Relaxed structures: Sc3Zn on amorphous HfO2

The learned potential PET-MAD made the oxide and the electrode by melting and quenching. DFT then relaxed the atoms toward forces of 0.1 eV/Å.

A periodic stack of oxide and electrode (Hf42O84Sc41Zn13), relaxed in r2SCAN:
180
Lattice="10.5 0 0 0 10.5 0 0 0 25.601" pbc="T T T"
O 10.376 9.742 0.114
Hf 5.214 0.101 0.288
O 8.542 2.656 0.323
Hf 3.871 5.571 0.257
O 7.13 9.509 0.71
Hf 6.827 6.77 0.799
O 1.109 1.968 1.058
O 0.152 7.459 1.123
O 0.538 4.481 1.531
O 5.611 5.39 1.502
O 3.374 4.064 1.601
O 4.61 9.304 1.666
O 3.321 6.72 1.862
O 1.877 9.698 1.944
O 8.966 0.386 1.978
O 8.438 6.324 2.021
O 5.906 1.022 2.119
Hf 10.459 9.263 2.2
Hf 10.355 6.036 2.529
Hf 1.868 3.128 2.573
O 6.388 7.602 2.666
Hf 6.722 9.587 2.759
Hf 3.277 8.6 3.005
Hf 4.399 5.344 3.206
O 8.662 8.629 3.39
O 0.846 7.535 3.574
Hf 4.731 1.515 3.683
Hf 9.008 1.574 3.656
O 0.112 2.886 3.665
O 2.697 1.643 3.814
O 5.081 3.48 3.808
O 2.53 4.624 3.972
O 10.436 10.423 3.964
O 9.295 5.375 4.141
Hf 7.802 6.825 4.088
O 4.996 9.947 4.098
O 4.028 7.074 4.307
O 7.557 0.188 4.382
O 7.911 3.045 4.372
O 6.211 5.629 4.63
O 2.35 9.357 4.792
Hf 1.248 0.87 5.346
O 6.679 8.169 5.347
Hf 9.04 9.532 5.408
O 5.549 1.634 5.515
Hf 6.331 3.671 5.548
Hf 9.808 3.809 5.488
O 9.73 1.521 5.626
Hf 1.241 7.81 5.609
O 9.355 7.574 5.684
Hf 2.373 4.699 6.014
O 0.536 5.528 5.968
Hf 5.997 10.145 6.022
Hf 5.022 6.967 6.11
O 1.298 2.933 6.196
O 4.496 4.768 6.3
O 0.387 9.642 6.364
O 8.145 4.355 6.526
O 2.754 6.729 6.561
O 4.733 8.838 6.914
O 7.818 10.049 6.934
Sc 9.5 6.362 7.402
Sc 4.568 4.369 8.343
Sc 0.934 9.689 8.339
Sc 1.171 2.884 8.39
Sc 7.872 3.758 8.445
Sc 2.046 6.539 8.648
Zn 5.764 1.846 8.775
Sc 4.41 8.998 8.925
Sc 8 10.063 8.918
Sc 7.102 6.661 9.681
Zn 9.858 7.949 9.946
Sc 9.982 5.103 10.204
Zn 4.293 6.467 10.174
Sc 3.033 1.389 10.5
Zn 2.458 4.354 10.722
Sc 10.377 0.572 10.834
Sc 5.937 0.324 10.993
Sc 2.129 8.666 11.021
Sc 5.303 3.708 11.264
Sc 8.092 2.595 11.432
Zn 5.631 8.041 11.696
Sc 8.34 8.937 12.242
Sc 0.565 3.127 12.464
Sc 0.351 6.758 12.591
Sc 7.696 5.824 12.654
Sc 3.584 6.09 12.798
Sc 3.907 9.861 13.207
Zn 9.128 1.094 13.465
Sc 6.334 1.284 13.841
Sc 3.338 2.737 13.77
Sc 0.815 10.111 13.818
Zn 5.835 4.187 13.929
Sc 8.554 3.532 14.642
Sc 6.048 7.947 14.628
Sc 1.093 4.896 15.084
Sc 9.309 7.322 15.088
Sc 2.261 7.799 15.345
Sc 4.26 5.314 15.822
Sc 3.272 0.436 15.92
Zn 7.064 5.6 15.944
Sc 0.52 2.026 16.128
Zn 5.782 10.139 16.189
Sc 8.431 0.389 16.326
Sc 5.823 2.716 16.539
Zn 0.532 9.738 16.709
Zn 2.887 3.098 16.833
Sc 9.252 4.591 17.449
Zn 10.339 7.364 17.491
Sc 7.619 8.239 17.681
Sc 4.503 8.062 17.964
Sc 1.907 5.525 18.179
Zn 1.911 8.305 18.252
O 6.026 2.547 18.543
O 8.145 10.395 18.502
Sc 6.266 5.271 18.625
Sc 2.276 0.457 18.73
Hf 6.128 0.489 18.94
O 0.08 4.801 19.047
O 5.864 8.984 19.235
Hf 4.023 2.899 19.276
O 7.528 7.024 19.3
Hf 9.935 10.235 19.441
O 8.006 4.602 19.471
O 4.928 6.591 19.573
O 4.274 0.73 19.845
O 2.709 4.536 19.822
Hf 0.696 3.117 19.973
Hf 9.376 6.316 20.009
O 2.416 2.063 20.292
O 5.37 4.119 20.401
O 9.906 8.358 20.498
O 1.468 10.281 20.611
O 9.289 2.762 20.714
O 6.71 1.315 20.792
Hf 6.307 7.719 20.794
Hf 7.298 3.277 20.928
Hf 1.525 8.276 20.988
Hf 3.977 5.538 21.129
O 9.557 0.219 21.503
Hf 3.083 0.554 21.633
O 10.22 5.609 21.778
O 2.282 6.495 21.775
O 8.07 7.024 21.775
O 6.956 9.335 21.762
O 0.881 3.146 22.043
O 3.286 9.072 21.994
O 5.01 6.984 22.232
Hf 8.998 8.873 22.447
O 4.686 1.576 22.647
Hf 9.782 1.942 22.563
O 3.396 4.232 22.589
O 7.211 4.533 22.584
Hf 6.491 0.506 22.784
O 7.716 2.184 22.848
O 0.522 8.537 22.839
Hf 1.416 4.97 22.926
Hf 8.779 5.777 23.336
O 2.217 1.09 23.401
Hf 3.954 8.073 23.725
O 8.279 10.292 23.735
O 9.419 3.757 23.754
Hf 3.615 2.709 23.986
O 5.18 9.685 24.034
O 9.027 7.672 24.151
O 0.187 5.765 24.4
O 10.366 1.442 24.514
Hf 7.132 3.455 24.489
O 2.635 6.506 24.453
O 1.877 3.679 24.593
O 5.091 3.845 24.791
Hf 0.634 7.768 24.78
O 2.368 9.048 24.791
O 6.566 1.358 24.906
O 7.637 5.366 25.084
O 5.164 7.065 25.139
Hf 1.638 0.413 25.293
Hf 0.001 3.377 25.489
Hf 8.546 0.565 25.59
O 3.582 1.252 25.592

A periodic stack of oxide and electrode (Hf42O84Sc41Zn13), relaxed in r2SCAN:
180
Lattice="10.5 0 0 0 10.5 0 0 0 25.4624" pbc="T T T"
O 0.887 0.627 0.05
O 9.538 8.154 0.056
O 6.792 8.993 0.155
Hf 6.945 0.521 0.303
O 4.92 1.341 0.339
Hf 5.502 3.397 0.329
O 8.912 0.378 0.837
O 7.258 2.478 0.798
Hf 2.648 7.39 0.761
O 3.986 8.973 0.773
O 1.236 5.757 0.963
Hf 10.216 1.773 1.431
O 3.925 3.343 1.651
O 7.13 6.973 1.732
Hf 5.623 8.353 1.748
O 4.245 6.681 1.825
Hf 10.08 8.959 1.836
O 2.846 0.533 1.931
O 9.499 3.824 1.895
O 1.578 8.532 2.019
O 6.112 4.453 2.05
O 6.028 10.47 2.172
Hf 4.424 1.567 2.593
O 9.732 6.933 2.574
O 0.346 0.287 2.714
Hf 0.268 5.118 2.803
Hf 7.729 3.519 2.952
Hf 4.312 4.968 2.966
O 8.465 9.198 2.995
O 8.777 1.709 3.149
O 2.298 5.378 3.489
O 6.231 2.08 3.629
O 0.919 3.046 3.628
Hf 2.017 9.98 3.628
Hf 7.978 7.257 3.673
Hf 7.39 0.287 3.789
O 6.13 8.425 3.783
O 8.121 5.261 3.955
O 3.876 3.106 4.23
O 3.913 0.387 4.257
O 0.572 8.516 4.28
O 5.202 5.785 4.479
O 3.167 8.334 4.469
O 0.233 5.581 4.846
Hf 10.011 1.946 4.873
Hf 1.746 6.968 5.123
Hf 2.148 3.758 5.18
O 8.866 0.201 5.287
Hf 4.841 9.118 5.295
O 1.161 0.291 5.405
O 6.256 0.162 5.488
O 8.568 7.815 5.554
Hf 9.063 4.704 5.794
Hf 4.878 1.829 5.851
Hf 10.122 9.213 5.977
O 2.895 5.481 6.082
O 0.378 3.322 6.215
Hf 5.043 5.711 6.445
O 7.107 5.424 6.452
O 2.917 2.328 6.607
O 1.011 7.79 6.747
O 5.397 7.769 6.701
O 5.022 3.719 6.776
O 3.995 10.138 6.815
Sc 7.743 0.782 7.039
Sc 2.201 0.502 7.323
Sc 7.642 7.349 7.412
Sc 6.92 3.637 7.712
Sc 10.357 2.936 8.182
Sc 3.749 3.189 8.508
Sc 4.851 9.005 8.452
Zn 9.084 5.227 8.646
Zn 10.034 10.423 8.565
Sc 0.331 7.585 8.662
Zn 5.846 1.327 8.841
Zn 2.468 9.127 9.9
Sc 7.696 9.693 9.895
Sc 8.182 2.216 10.242
Sc 6.358 5.512 10.234
Zn 8.494 7.172 10.241
Sc 3.11 6.457 10.279
Sc 1.2 1.039 10.353
Sc 4.33 0.514 10.924
Zn 5.38 3.071 10.99
Sc 10.041 5.101 11.153
Zn 5.835 8.057 11.169
Sc 2.501 3.552 11.561
Sc 0.36 8.515 11.595
Zn 9.286 0.241 12.067
Zn 10.385 2.653 12.224
Sc 3.69 8.535 12.655
Sc 4.764 5.429 12.934
Sc 7.49 3.244 12.957
Sc 7.937 6.875 12.985
Sc 1.92 0.465 13.31
Sc 6.721 10.248 13.289
Sc 1.551 6.324 13.427
Sc 4.506 2.272 13.776
Zn 9.658 4.618 13.962
Sc 9.799 1.259 14.479
Sc 9.808 8.871 14.489
Sc 1.584 3.53 14.68
Sc 5.465 7.69 15.109
Zn 4.264 10.308 15.09
Zn 7.254 1.874 15.384
Sc 7.19 4.968 15.493
Sc 2.101 8.574 15.558
Sc 3.594 5.558 15.93
Zn 8.043 7.666 16.06
Sc 10.448 6.15 16.245
Sc 2.225 1.283 16.513
Sc 9.479 3.109 16.637
Sc 6.582 10.091 16.699
Sc 5.181 2.767 16.798
Sc 9.692 10.174 17.599
Sc 3.864 8.782 17.987
Sc 6.171 6.509 18.11
O 9.585 1.799 18.228
Sc 1.723 4.059 18.305
O 7.827 10.091 18.53
O 2.008 1.962 18.74
Hf 7.537 1.702 18.9
O 5.56 2.68 18.87
Hf 8.999 4.995 19.11
Hf 3.959 1.377 19.166
O 5.027 7.728 19.435
O 0.361 10.151 19.407
O 5.335 5.189 19.499
O 7.743 6.626 19.496
O 10.475 6.539 19.748
Hf 6.103 9.576 19.68
O 4.061 10 19.728
O 7.725 3.631 19.932
O 0.117 3.825 19.907
Hf 0.314 1.669 19.986
O 2.428 4.848 20.041
Hf 0.7 8.437 20.334
Hf 3.924 6.287 20.38
O 6.527 0.893 20.665
O 9 1.262 20.662
Hf 5.776 3.634 20.667
O 4.113 2.32 21.018
Hf 0.812 5.357 21.208
O 2.112 7.071 21.208
Hf 7.953 7.07 21.416
O 9.542 8.336 21.464
O 6.675 8.716 21.523
O 1.264 1.937 21.787
O 4.239 4.716 21.837
O 9.227 5.368 21.822
O 6.679 5.611 22.188
O 1.257 9.236 22.187
Hf 7.877 1.229 22.274
O 4.481 7.314 22.264
O 6.729 2.929 22.47
Hf 3.071 2.987 22.58
O 1.499 4.294 22.939
Hf 2.67 8.023 23.048
O 9.175 2.666 23.155
Hf 8.048 4.345 23.171
O 9.587 0.133 23.307
O 0.65 6.8 23.368
Hf 5.909 8.855 23.424
Hf 4.945 5.624 23.541
O 8.117 7.825 23.466
Hf 10.095 8.648 23.498
O 4.032 9.533 23.641
O 6.764 0.238 23.721
Hf 0.439 1.637 23.702
O 2.619 1.538 23.908
O 4.237 3.778 24.191
O 3.146 6.444 24.415
Hf 0.616 5.104 24.637
O 5.829 7.163 24.554
O 6.62 4.834 24.691
O 9.13 5.383 24.681
O 1.802 8.785 24.79
O 0.342 3.091 25.2
Hf 2.913 0.086 25.332
Hf 7.794 6.905 25.285

A periodic stack of oxide and electrode (Hf42O84Sc41Zn13), relaxed in r2SCAN:
180
Lattice="10.5 0 0 0 10.5 0 0 0 24.7992" pbc="T T T"
Hf 8.478 6.975 0.01
O 6.481 0.828 0.183
Hf 0.9 4.511 0.381
O 9.743 8.773 0.717
Hf 5.994 9.454 0.741
O 10.147 6.182 0.765
Hf 10.338 0.103 1.105
O 2.138 5.983 1.058
O 4.684 6.082 1.231
O 7.205 7.899 1.221
O 4.108 0.037 1.273
O 8.043 2.53 1.265
O 2.725 3.536 1.328
O 7.669 5.5 1.351
O 5.033 2.615 1.487
Hf 0.873 7.643 1.526
O 1.6 9.611 1.516
O 10.37 3.679 1.78
Hf 6.557 1.559 2.336
O 5.01 8.53 2.304
O 7.251 10.198 2.348
Hf 8.521 4.145 2.535
Hf 6.241 6.71 2.531
Hf 3.299 5.713 2.848
O 9.917 0.365 3.026
Hf 3.568 2.473 2.96
O 2.405 7.691 2.992
Hf 3.347 9.537 3.031
O 2.352 0.91 3.117
O 10.231 7.968 3.254
O 4.349 4.144 3.733
Hf 8.631 9.289 3.709
O 5.055 1.315 3.828
O 7.4 2.761 3.77
O 6.943 5.201 3.768
O 9.498 5.183 4.02
O 4.654 6.647 3.97
O 7.388 7.699 4.006
O 1.708 5.611 4.142
Hf 0.84 1.097 4.483
O 1.573 9.581 4.636
O 10 2.636 4.745
O 2.093 2.878 4.723
Hf 0.987 7.592 4.875
O 4.258 9.455 4.897
O 7.558 0.121 4.983
Hf 5.929 4.071 5.196
Hf 0.532 4.358 5.165
Hf 8.219 6.228 5.286
Hf 8.299 2.022 5.685
Hf 5.607 0.242 5.834
Hf 4.835 7.592 5.795
O 8.021 4.204 6.101
O 0.008 6.15 6.131
O 2.74 7.569 6.056
O 6.281 2.217 6.248
O 6.121 5.935 6.156
O 4.269 4.041 6.43
Sc 2.493 9.883 6.434
O 6.314 8.841 6.553
O 3.873 0.948 6.766
Hf 2.834 2.653 6.822
Sc 8.391 9.485 6.751
O 1.006 3.614 7.116
Sc 0.032 1.586 7.755
Sc 9.986 7.105 7.864
Sc 4.885 5.196 8.004
Sc 8.233 4.631 8.146
Sc 2.733 7.507 8.142
Sc 6.626 2.01 8.441
Sc 5.721 8.556 8.608
Sc 3.624 0.412 8.981
Sc 1.157 4.443 9.051
Zn 8.375 10.249 9.302
Sc 0.636 9.582 9.493
Sc 9.116 2.302 10.378
Sc 8.155 7.669 10.489
Sc 4.402 3.071 10.564
Zn 0.869 7.067 10.648
Sc 6.616 4.972 10.817
Sc 3.424 5.962 10.77
Zn 3.106 8.89 10.82
Sc 6.005 0.317 10.924
Sc 1.621 2.096 10.902
Zn 5.406 8.007 11.475
Sc 9.647 5.116 11.573
Sc 8.607 10.283 12.09
Zn 7.082 2.549 12.17
Sc 1.107 10.213 12.547
Zn 9.902 7.895 12.688
Sc 1.773 4.489 13.104
Sc 4.156 10.094 13.225
Sc 2.127 7.559 13.295
Sc 4.848 6.007 13.401
Sc 9.901 2.303 13.516
Sc 7.153 7.911 13.713
Sc 4.601 3 13.92
Sc 6.809 0.827 14.348
Zn 2.086 1.783 14.302
Sc 7.602 4.28 14.407
Zn 10.03 5.998 14.39
Sc 9.729 9.648 14.931
Zn 2.108 9.748 15.135
Zn 2.875 5.816 15.311
Zn 4.054 0.919 15.906
Zn 8.813 1.794 16.018
Sc 4.339 8.34 16.027
Sc 5.466 5.378 16.328
Zn 7.072 9.399 16.264
Sc 8.102 6.874 16.479
Sc 0.995 7.362 16.475
Sc 10.045 4.191 16.682
Sc 1.024 1.115 16.84
Sc 2.887 3.586 16.791
Sc 6.282 2.464 16.972
O 4.437 4.335 17.964
O 4.071 8.284 18.034
O 1.319 3.091 18.052
Sc 8.684 0.226 18.192
O 6.447 6.369 18.158
O 1.207 7.575 18.502
O 0.366 0.578 18.731
O 9.627 4.266 18.808
Hf 4.421 6.455 18.907
O 6.535 3.008 18.998
Hf 7.666 4.852 19.11
O 9.199 8.98 19.106
Hf 0.857 5.652 19.156
Hf 4.559 9.844 19.23
Hf 7.422 8.054 19.311
O 6.651 10.342 19.263
Hf 0.653 9.229 19.527
Hf 0.041 2.492 19.609
O 4.409 1.412 19.738
O 8.721 1.631 19.812
Hf 4.501 3.464 19.864
O 2.798 5.363 19.859
O 2.628 9.939 19.967
O 5.36 7.995 20.155
O 8.294 6.486 20.288
O 5.516 5.22 20.382
Hf 6.821 1.484 20.507
O 0.442 4.255 20.91
O 0.47 6.88 20.858
O 8.008 4.219 21.207
O 0.964 1.571 21.312
O 3.07 3.072 21.255
O 7.499 8.857 21.269
Hf 3.119 0.9 21.476
O 5.706 2.906 21.479
O 10.46 9.454 21.489
O 4.865 10.208 21.488
Hf 9.444 5.612 21.854
Hf 2.198 4.824 21.997
Hf 5.729 8.528 22.225
O 7.678 0.984 22.288
Hf 6.328 4.774 22.301
O 2.821 6.813 22.319
Hf 1.12 7.953 22.55
Hf 8.74 9.611 22.605
O 2.226 9.823 22.624
O 5.464 6.619 22.919
O 9.595 7.709 23.103
Hf 0.363 1.915 23.183
O 0.661 5.618 23.19
O 7.952 5.718 23.276
O 3.654 1.322 23.527
O 3.773 4.759 23.525
O 9.452 3.208 23.583
O 1.709 3.339 23.615
O 7.165 8.873 23.751
O 6.127 3.47 23.911
O 9.378 0.58 24.082
Hf 7.682 2.148 24.076
O 4.529 8.739 24.092
Hf 3.794 6.721 24.235
Hf 4.092 3.014 24.529
O 2.009 8.037 24.466
Hf 2.812 10.105 24.568
O 1.268 1.016 24.771

A periodic stack of oxide and electrode (Hf42O84Sc41Zn13), relaxed in r2SCAN:
180
Lattice="10.5 0 0 0 10.5 0 0 0 24.7312" pbc="T T T"
O 5.005 0.816 0.107
O 9.623 0.928 0.054
Hf 3.438 2.212 0.12
Hf 10.207 3.126 0.169
Hf 5.556 4.929 0.342
O 9.061 8.857 0.265
Hf 3.369 7.597 0.442
O 1.457 2.058 0.467
Hf 7.416 7.636 0.764
O 9.13 6.407 0.945
O 8.428 3.488 1.007
O 7.232 0.211 1.184
O 1.537 6.989 1.226
O 3.132 9.433 1.314
O 5.393 8.154 1.405
O 3.93 6.006 1.677
O 5.38 3.414 1.844
O 0.682 10.173 1.801
Hf 5.057 10.184 1.834
O 6.748 5.856 1.913
Hf 7.123 2.272 1.963
O 0.188 4.426 1.97
O 3.573 1.393 2.104
Hf 9.169 10 2.099
Hf 8.763 5.026 2.435
Hf 1.925 5.532 2.606
O 7.82 8.511 2.666
O 8.806 1.331 2.784
O 2.627 3.732 3.034
Hf 2.202 0.285 3.098
O 5.842 1.209 3.237
Hf 5.241 6.327 3.303
O 7.619 3.538 3.508
Hf 4.415 2.948 3.669
O 4.38 9.682 3.766
O 0.802 1.483 3.962
O 8.771 6.284 3.97
O 3.297 6.726 4.054
O 9.496 9.684 4.182
O 0.995 5.474 4.408
O 5.496 4.745 4.468
O 1.855 9.41 4.491
O 3.361 1.533 4.74
Hf 9.365 1.483 4.7
Hf 8.005 8.153 4.675
O 6.026 7.413 4.754
Hf 1.419 3.262 4.872
O 9.77 3.421 5.056
Hf 5.571 0.506 5.218
Hf 3.503 8.489 5.266
O 7.485 1.515 5.534
O 3.229 4.053 5.461
Hf 6.934 3.461 5.662
Hf 9.726 5.438 5.736
O 7.095 9.618 5.745
Hf 0.335 9.243 5.865
O 9.555 7.671 6.046
Hf 2.318 5.826 6.073
O 7.674 5.425 6.346
O 9.872 0.482 6.439
O 1.725 7.827 6.362
O 4.323 9.873 6.445
Sc 5.688 5.935 6.469
O 4.019 7.006 6.705
O 1.434 2.425 6.791
Sc 3.591 2.561 6.811
Sc 7.888 0.265 7.351
Sc 0.762 4.141 7.957
Sc 0.273 7.163 7.992
Sc 0.563 1.075 8.114
Sc 4.291 10.37 8.389
Sc 8.091 5.519 8.468
Zn 8.609 2.779 8.625
Sc 3.556 7.212 8.703
Sc 5.664 3.279 8.86
Zn 1.714 9.412 9.334
Zn 3.022 4.618 9.448
Zn 6.461 8.356 9.451
Sc 9.234 9.019 10.01
Sc 6.582 0.643 10.225
Sc 2.823 1.97 10.443
Sc 5.52 5.936 10.67
Zn 7.684 3.727 10.822
Sc 9.408 1.419 10.883
Sc 0.175 4.126 10.934
Sc 1.35 7.1 10.98
Sc 4.173 8.964 11.349
Sc 8.345 6.339 11.588
Sc 1.274 10.287 11.986
Sc 5.397 2.952 12.066
Sc 3.011 5.032 12.286
Sc 7.272 9.343 12.581
Zn 8.944 3.002 13.116
Sc 10.04 8.169 13.159
Zn 9.455 0.4 13.515
Sc 3.803 0.577 13.624
Sc 1.373 2.521 13.635
Sc 5.47 7.097 13.703
Sc 0.237 5.31 13.834
Sc 2.544 8.027 14.1
Sc 7.042 4.622 14.156
Sc 6.596 1.493 14.43
Sc 4.09 3.77 14.849
Zn 8.13 7.073 14.769
Zn 1.228 0.051 15.097
Zn 5.233 9.445 15.357
Zn 8.062 9.745 15.361
Sc 9.269 1.903 15.755
Zn 4.45 6.734 16.092
Sc 10.377 8.235 16.138
Sc 2.049 5.718 16.526
Sc 9.402 5.257 16.571
Zn 1.063 3.165 16.707
Sc 3.247 1.29 16.803
Sc 2.781 8.842 17.111
Sc 6.903 8.02 17.182
Sc 6.145 4.583 17.378
Sc 6.717 0.92 17.547
O 8.83 1.575 17.788
O 0.682 8.951 17.975
O 8.112 4.764 18.093
Hf 0.264 0.388 18.15
O 4.639 1.117 18.458
O 6.563 2.818 18.615
O 4.558 4.509 18.721
O 6.258 6.557 18.665
O 2.166 5.865 18.849
O 6.572 9.652 18.846
O 3.792 8.472 18.898
Hf 0.445 7.165 18.985
Hf 8.606 3.051 19.111
Hf 4.166 6.45 19.077
Hf 1.308 3.992 19.3
O 8.933 7.813 19.44
O 9.279 10.341 19.619
Hf 4.679 10.018 19.737
Hf 4.826 2.846 19.795
O 10.088 5.465 19.808
Hf 7.989 6.078 19.752
O 1.035 0.807 20.042
O 2.807 2.787 20.039
O 10.27 3.006 20.444
Hf 7.85 9.171 20.445
O 1.172 7.965 20.622
O 7.913 1.874 20.728
O 8.057 4.505 21.045
Hf 9.797 1.051 21.151
O 4.629 1.208 21.18
O 3.969 6.735 21.245
O 7.167 7.239 21.199
O 3.183 9.825 21.307
O 1.587 4.78 21.444
O 5.828 9.336 21.371
Hf 2.427 1.3 21.504
O 5.329 3.86 21.492
Hf 10.107 4.709 21.955
Hf 2.42 8.048 22.037
O 8.788 9.967 22.117
Hf 7.107 3.061 22.301
O 0.684 0.982 22.626
Hf 3.245 4.816 22.648
O 9.761 6.568 22.565
Hf 5.789 7.399 22.645
O 2.943 2.82 22.79
Hf 4.912 10.465 22.932
O 6.722 1.103 22.961
O 9.141 3.084 23.017
O 4.129 8.566 23.42
O 2.202 6.52 23.477
O 2.949 0.512 23.583
O 4.589 6.095 23.677
O 1.163 8.72 23.678
O 6.632 8.934 23.834
Hf 8.027 10.431 23.92
O 0.373 4.741 23.965
O 6.901 6.351 24.042
O 6.356 3.482 24.086
Hf 0.143 6.86 24.297
Hf 1.074 0.079 24.468
O 3.62 4.165 24.655

A periodic stack of oxide and electrode (Hf42O84Sc41Zn13), relaxed in r2SCAN:
180
Lattice="10.5 0 0 0 10.5 0 0 0 25.4215" pbc="T T T"
Hf 6.342 3.475 0.125
Hf 1.563 1.054 0.17
Hf 8.036 0.768 0.425
Hf 2.667 4.061 0.498
O 8.085 4.869 0.667
Hf 0.201 8.228 0.692
O 10.075 1.85 0.798
O 0.546 4.741 0.804
O 9.228 9.689 1.216
O 1.426 9.805 1.164
O 2.462 2.264 1.5
O 6.697 9.938 1.464
O 6.902 7.147 1.55
O 4.159 9.523 1.789
O 1.617 7.347 1.903
O 7.659 2.257 2.018
O 5.938 4.279 1.989
O 9.556 7.09 1.989
O 2.739 4.788 2.338
Hf 8.089 8.517 2.414
Hf 9.649 2.663 2.622
Hf 7.578 5.476 2.587
Hf 0.85 5.53 2.683
O 4.65 1.623 2.89
Hf 2.487 9.01 2.909
O 9.324 4.608 3.058
Hf 5.533 10.362 3.252
O 0.909 3.374 3.391
O 2.087 0.482 3.543
Hf 2.708 2.456 3.541
Hf 5.982 2.993 3.634
O 0.526 8.975 4.022
O 7.165 9.325 3.996
O 9.523 1.419 4.108
O 8.067 6.979 4.138
O 7.162 4.475 4.395
O 2.674 7.494 4.355
O 4.276 9.394 4.399
O 6.672 1.383 4.642
O 4.249 3.498 4.578
O 0.293 5.949 4.659
Hf 0.549 0.342 4.949
Hf 8.883 5.394 5.401
O 1.833 1.965 5.542
Hf 1 7.649 5.527
Hf 7.864 8.352 5.736
O 9.069 10.068 5.826
Hf 4.107 7.87 5.852
Hf 8.273 1.496 5.955
O 9.059 3.4 6.12
O 4.828 5.988 6.245
Hf 4.184 4.063 6.542
O 9.684 7.607 6.462
O 6.002 8.392 6.481
O 1.356 9.693 6.487
O 2.252 4.435 6.695
Hf 0.581 3.218 6.814
O 2.416 7.279 6.991
O 4.335 2.084 7.095
Sc 2.701 0.892 7.243
Sc 6.216 6.416 7.733
Sc 10.034 9.798 7.669
Sc 5.629 9.653 8.1
Sc 8.204 3.862 8.212
Sc 2.022 5.67 8.334
Sc 9.451 6.744 8.381
Sc 2.629 8.663 8.564
Zn 7.936 1.056 8.75
Sc 5.363 2.249 8.834
Zn 7.926 8.818 9.349
Sc 0.243 1.673 9.39
Zn 2.643 3.121 9.402
Zn 0.056 4.352 9.672
Sc 4.819 4.88 10.171
Zn 7.389 6.223 10.356
Sc 2.941 0.528 10.701
Sc 0.178 9.016 10.676
Sc 5.18 7.951 10.951
Sc 6.692 0.407 11.141
Sc 2.274 6.591 11.248
Sc 7.792 3.651 11.358
Sc 9.837 6.034 11.776
Zn 8.08 8.364 11.792
Sc 1.73 3.619 11.897
Sc 9.591 1.185 12.236
Sc 4.767 2.557 12.479
Zn 4.576 10.169 12.739
Zn 4.266 5.48 12.808
Zn 2.317 8.905 12.799
Sc 7.407 6.189 13.591
Sc 1.771 1.005 13.817
Sc 10.117 8.789 13.777
Sc 7.192 9.691 14.093
Sc 7.433 2.333 14.339
Sc 1.478 6.422 14.26
Sc 4.554 7.846 14.31
Sc 10.168 3.975 14.383
Zn 5.657 4.361 14.598
Sc 2.968 3.76 14.839
Zn 9.697 0.811 14.999
Sc 4.601 0.604 15.235
Zn 6.865 7.738 15.994
Sc 2.076 8.877 15.992
Sc 9.499 7.127 16.408
Sc 7.832 4.508 16.611
Zn 10.069 2.518 16.787
Sc 4.889 6.081 16.934
Sc 2.097 1.539 17.12
Sc 5.044 2.94 17.081
Sc 7.488 0.662 17.184
Sc 1.377 4.9 17.193
Sc 10.263 9.933 17.361
Sc 4.998 9.113 17.622
O 6.082 4.697 17.808
O 9.068 7.299 18.48
O 8.668 4.201 18.566
O 5.033 7.192 18.832
O 6.75 9.589 18.835
O 0.685 5.484 19
O 2.494 1.423 19.131
O 7.428 1.587 19.19
O 5.027 2.763 19.233
Hf 7.179 7.467 19.181
Hf 6.936 3.673 19.389
O 0.006 9.49 19.427
O 4.195 9.774 19.452
Hf 2.202 9.889 19.481
Hf 5.56 0.727 19.794
Hf 0.209 7.377 19.788
O 2.296 7.811 19.856
Hf 8.612 10.37 19.933
Hf 10.014 4.224 20.054
Hf 3.189 2.889 20.304
O 6.831 5.694 20.311
O 3.047 4.971 20.632
Hf 3.991 6.838 20.583
O 1.016 3.06 20.791
O 8.003 8.569 20.773
O 9.724 5.957 21.029
O 8.114 3.554 21.205
O 4.451 1.545 21.303
O 6.999 0.385 21.37
O 9.602 0.944 21.353
O 1.934 10.415 21.475
O 0.345 8.114 21.803
O 5.181 8.087 21.816
Hf 0.833 1.521 22.222
O 4.902 5.567 22.176
Hf 6.936 5.072 22.295
O 2.824 7.027 22.369
O 2.888 2.91 22.48
Hf 6.774 9.102 22.563
Hf 8.058 1.809 22.695
Hf 2.442 4.917 22.698
O 7.57 7.07 22.824
O 6.298 3.011 23.004
Hf 9.874 6.81 23.008
Hf 1.889 8.914 23.011
O 9.894 2.593 23.122
O 0.58 5.169 23.281
O 5.378 10.459 23.317
Hf 4.579 1.85 23.389
O 8.615 5.112 23.665
Hf 4.524 6.936 23.718
O 0.938 0.147 23.815
O 8.047 0.074 23.868
O 0.93 7.738 24.278
O 3.529 8.653 24.292
O 6 5.399 24.414
O 3.166 5.551 24.474
O 6.055 8.206 24.548
O 1.426 2.963 24.607
O 8.113 2.614 24.743
Hf 9.915 3.829 24.734
O 3.419 0.774 24.765
O 9.116 7.683 24.759
O 4.388 3.304 25.02
Hf 7.499 6.605 25.031
Hf 4.929 9.924 25.322
O 6.01 1.355 25.378
